Relaxed surfaces of GeAs (C2/m)

Miller indices refer to the conventional cell with roughly a = 31.1 Å, b = 3.8 Å, c = 22.5 Å, beta = 113.7°. A slab's termination, or an adsorbate's site, needn't be the most stable one. Unless it was free, the lattice is the bulk crystal's, which may come from another functional.

A (201) slab (36 As and 36 Ge atoms), relaxed in r2SCAN with the first 30 atoms held:
72
Lattice="3.7609 0 0 1.8804 33.2508 0 0 0 26.6723" pbc="T T F"
Ge 1.88 1.478 10.522
Ge 3.761 26.911 10.541
Ge 1.88 15.842 10.563
Ge 3.761 4.555 10.827
Ge 3.761 12.77 10.801
Ge 1.88 23.779 10.794
As 0 0.005 11.105
As 1.88 28.383 11.148
As 3.761 17.266 11.236
As 1.88 21.379 11.309
As 3.761 10.434 11.434
As 3.761 6.89 11.489
As 1.88 13.833 11.941
As 3.761 24.878 11.934
As 1.88 3.462 11.955
As 1.88 1.135 14.738
As 3.761 12.18 14.731
As 3.761 22.551 14.718
As 1.88 15.579 15.239
As 1.88 19.124 15.184
As 3.761 4.635 15.364
As 1.88 8.747 15.436
As 1.88 30.881 15.524
As 1.88 26.008 15.567
Ge 1.88 21.459 15.846
Ge 3.761 2.234 15.878
Ge 1.88 13.243 15.871
Ge 3.761 10.171 16.109
Ge 3.761 24.535 16.15
Ge 3.761 32.353 16.131
As 3.761 2.802 6.949
As 1.88 25.665 6.944
As 3.761 14.646 6.975
As 3.761 32.626 7.426
As 3.761 29.058 7.461
As 1.88 18.13 7.606
As 3.761 22.246 7.681
As 1.88 6.247 7.811
As 1.88 11.138 7.762
Ge 1.88 1.714 8.08
Ge 1.88 15.732 8.119
Ge 3.761 26.723 8.095
Ge 1.88 23.671 8.342
Ge 3.761 4.776 8.389
Ge 3.761 12.611 8.363
Ge 1.88 32.075 8.921
Ge 1.88 29.591 8.959
Ge 3.761 18.569 9.135
Ge 3.761 20.941 9.778
Ge 1.88 9.911 9.934
Ge 1.88 7.431 9.987
Ge 3.761 16.102 16.739
Ge 3.761 18.582 16.686
Ge 1.88 5.072 16.894
Ge 1.88 7.445 17.537
Ge 1.88 29.673 17.714
Ge 1.88 27.189 17.751
Ge 3.761 2.342 18.33
Ge 1.88 13.403 18.309
Ge 1.88 21.237 18.283
Ge 3.761 10.281 18.553
Ge 3.761 24.299 18.592
Ge 3.761 32.541 18.577
As 3.761 14.875 18.91
As 3.761 19.766 18.862
As 1.88 3.767 18.991
As 3.761 7.883 19.066
As 3.761 26.638 19.247
As 3.761 30.206 19.211
As 3.761 0.349 19.729
As 1.88 11.367 19.698
As 1.88 23.212 19.724

A (401) slab (54 As and 54 Ge atoms), relaxed in r2SCAN with the first 71 atoms held:
108
Lattice="3.7609 0 0 1.8804 53.5716 0 0 0 31.7012" pbc="T T F"
As 1.88 0.207 11.212
Ge 3.761 5.701 11.383
Ge 1.88 2.613 11.528
As 1.88 46.842 11.771
As 3.761 50.279 11.78
Ge 1.88 16.962 11.937
As 1.88 22.548 11.872
As 3.761 26.101 11.983
Ge 1.88 11 12.174
As 3.761 18.468 12.396
Ge 1.88 8.556 12.584
Ge 3.761 13.957 12.618
Ge 3.761 48.059 12.745
Ge 1.88 53.46 12.779
As 3.761 43.548 12.966
Ge 1.88 51.017 13.188
As 3.761 35.915 13.379
Ge 1.88 45.054 13.425
As 1.88 39.468 13.491
As 3.761 11.738 13.582
As 1.88 15.174 13.591
Ge 3.761 5.832 13.834
Ge 1.88 2.744 13.979
As 3.761 8.238 14.151
Ge 1.88 37.168 14.348
As 1.88 32.562 14.665
As 3.761 1.371 14.77
Ge 3.761 40.124 14.946
As 1.88 4.915 15.109
As 3.761 24.202 15.075
Ge 3.761 34.106 15.052
Ge 3.761 48.583 15.132
Ge 3.761 42.564 15.238
As 1.88 27.746 15.414
As 1.88 50.127 15.518
Ge 1.88 45.521 15.836
As 1.88 20.879 16.033
Ge 3.761 26.373 16.204
Ge 1.88 23.285 16.349
As 3.761 13.943 16.592
As 1.88 17.379 16.601
As 1.88 43.22 16.693
Ge 1.88 37.634 16.758
As 3.761 46.773 16.804
Ge 1.88 31.672 16.995
As 3.761 39.14 17.218
Ge 1.88 29.228 17.405
Ge 3.761 34.629 17.439
Ge 1.88 15.16 17.566
Ge 3.761 20.561 17.6
As 1.88 10.649 17.787
Ge 3.761 18.117 18.01
As 1.88 3.016 18.2
Ge 3.761 12.155 18.246
As 3.761 6.569 18.312
As 3.761 32.41 18.403
As 1.88 35.846 18.413
Ge 3.761 26.504 18.655
Ge 1.88 23.416 18.801
As 3.761 28.91 18.972
Ge 3.761 4.268 19.169
As 1.88 53.234 19.486
As 3.761 22.043 19.591
Ge 1.88 7.225 19.767
Ge 1.88 1.206 19.873
As 1.88 25.587 19.93
As 3.761 44.875 19.896
Ge 1.88 15.683 19.953
Ge 1.88 9.665 20.059
As 1.88 48.418 20.235
As 3.761 17.227 20.34
As 1.88 26.158 6.879
As 3.761 29.649 6.925
Ge 3.761 27.389 7.873
As 3.761 22.902 8.151
Ge 1.88 30.297 8.36
As 3.761 15.254 8.558
Ge 1.88 24.416 8.594
As 1.88 18.794 8.675
Ge 1.88 16.496 9.534
As 1.88 11.897 9.846
Ge 3.761 19.455 10.124
Ge 3.761 13.443 10.228
As 3.761 3.532 10.251
Ge 3.761 27.856 10.276
Ge 3.761 21.901 10.414
As 1.88 7.074 10.598
As 1.88 29.355 10.689
Ge 1.88 24.848 11.019
Ge 3.761 12.625 20.648
As 1.88 41.522 20.762
Ge 3.761 47.04 21.028
Ge 1.88 43.937 21.166
As 3.761 10.326 21.508
Ge 3.761 4.731 21.581
As 1.88 13.869 21.623
Ge 1.88 52.354 21.83
As 1.88 6.239 22.031
Ge 1.88 49.9 22.229
Ge 1.88 1.748 22.268
Ge 3.761 41.239 22.315
As 3.761 53.101 23.234
As 3.761 2.963 23.256
Ge 3.761 47.163 23.478
Ge 1.88 44.077 23.606
As 3.761 49.573 23.791
As 3.761 42.719 24.357
As 1.88 46.238 24.747
